Relaxed crystal structures

ScNb2B6 (P6/mmm), relaxed in r2SCAN+rVV10:
{"group": "P6/mmm", "cell": {"a": 5.365, "c": 3.365}, "sites": [["Sc", "1a", 0, 0, 0], ["Nb", "2c", "1/3", "2/3", 0], ["B", "6k", 0.3336, 0, 0.5]]}

ScNb2B6 (P6/mmm), relaxed in r2SCAN+rVV10:
{"group": "P6/mmm", "cell": {"a": 3.099, "c": 10.158}, "sites": [["Sc", "1a", 0, 0, 0], ["Nb", "2e", 0, 0, 0.3395], ["B", "4h", "1/3", "2/3", 0.1717], ["B", "2d", "1/3", "2/3", 0.5]]}

YNbB4 (P6/mmm), relaxed in r2SCAN+rVV10:
{"group": "P6/mmm", "cell": {"a": 3.146, "c": 7.262}, "sites": [["Y", "1a", 0, 0, 0], ["Nb", "1b", 0, 0, 0.5], ["B", "4h", "1/3", "2/3", 0.2714]]}

NbAlB4 (P6/mmm), relaxed in r2SCAN+rVV10:
{"group": "P6/mmm", "cell": {"a": 2.996, "c": 6.812}, "sites": [["Nb", "1a", 0, 0, 0], ["Al", "1b", 0, 0, 0.5], ["B", "4h", "1/3", "2/3", 0.2621]]}

NbWB2 (Amm2), relaxed in r2SCAN+rVV10:
{"group": "Amm2", "cell": {"a": 3.12, "b": 3.223, "c": 8.57}, "sites": [["Nb", "2a", 0, 0, 0], ["W", "2b", 0.5, 0, 0.2903], ["B", "2a", 0, 0, 0.7078], ["B", "2b", 0.5, 0, 0.5884]]}
